Relaxed structures: P21/c La2SiO5(100) on P4/nmm Ba2OTe(001)

1 cell of La2SiO5(100) on 2 of Ba2OTe(001), with [010] along [110]; the film is strained by +1.7% and −5.0% in the plane and +2.0% along its normal. The learned potential PET-MAD placed the film on the substrate, for up to three pairs of terminations. DFT then relaxed up to 6 Å on each side of the interface, with the rest of the substrate held and the rest of the film rigid, and the same atoms of each slab alone.

The strained slab of P21/c La2SiO5(100) alone (24 La, 60 O and 12 Si atoms), relaxed in r2SCAN+rVV10:
96
Lattice="5.0417 5.0417 0 -5.0417 5.0417 0 0 0 38.4" pbc="T T F"
O 0.763 3.994 6.794
O -1.495 6.781 6.802
La -0.813 2.309 6.92
O -2.329 4.129 6.906
O 3.414 4.833 6.885
La 0.19 8.36 6.922
Si 1.894 4.878 7.5
Si -2.379 5.652 7.51
O 1.652 6.525 7.546
O -4.026 5.89 7.551
O 1.867 4.504 9.138
O -2.009 5.688 9.15
O -0.915 2.257 9.197
O 0.239 8.469 9.197
La -4.371 5.617 10.028
La 1.93 6.872 10.014
La -0.351 4.182 10.421
La -1.674 7.901 10.433
O 1.194 2.521 11.283
O -2.803 3.907 11.304
O 3.612 5.324 11.319
O -0.011 6.351 11.27
Si -2.411 4.048 12.891
O -0.764 3.97 12.873
Si 3.477 4.921 12.905
O -1.4 8.322 12.884
O 1.963 5.135 13.475
O -2.72 5.549 13.451
La 1.185 2.75 13.714
La -0.248 6.341 13.708
O -0.546 0.659 13.877
O 1.924 8.017 13.856
O -2.117 7.001 15.55
O 0.451 4.683 15.571
La -3.849 4.912 15.714
La 2.624 6.362 15.721
O 0.055 2.108 15.978
O 0.416 7.567 15.953
Si -0.253 3.61 16.538
O 3.776 4.378 16.543
Si -1.099 7.781 16.523
O -1.9 3.691 16.555
O 0.142 3.747 18.128
O -3.863 5.126 18.147
O -1.211 7.371 18.111
O 2.418 6.361 18.156
La -2.266 3.51 19.027
La 4.027 4.757 19.009
La 1.731 2.02 19.375
La 0.48 5.814 19.392
O 2.088 4.213 20.243
O -0.675 1.783 20.273
O -1.712 5.449 20.255
O 0.677 8.241 20.288
O 1.366 1.84 21.846
Si -0.282 1.919 21.863
O 0.73 6.193 21.856
Si 0.565 7.833 21.877
O -0.59 3.419 22.423
O -0.949 8.047 22.448
La 1.882 4.211 22.68
La -1.727 5.662 22.687
O -3.458 3.57 22.85
O 4.054 5.887 22.828
O 0.013 4.871 24.522
O -2.461 7.595 24.543
La -1.719 2.782 24.687
La -0.288 9.274 24.693
O 2.546 5.438 24.925
O -2.857 5.02 24.951
O 0.23 1.561 25.528
Si 1.031 5.651 25.495
Si -3.166 6.522 25.51
O 0.864 7.29 25.516
O -1.732 3.006 27.105
O 0.89 5.244 27.072
O -2.77 6.668 27.089
O -0.523 9.263 27.116
La -0.194 1.344 27.984
La 1.141 7.721 27.973
La 2.574 3.699 28.374
La -1.207 4.956 28.36
O 0.387 3.263 29.216
O -3.561 4.887 29.236
O 2.634 6.061 29.247
O -0.765 7.137 29.217
O 2.853 4.041 30.83
O -1.546 4.681 30.825
Si -3.187 4.925 30.874
Si 2.606 5.683 30.884
La 0.28 3.222 31.496
O 1.091 5.734 31.495
O -3.245 6.444 31.476
La -0.724 7.253 31.496
O -1.298 1.518 31.58
O 0.98 8.83 31.573
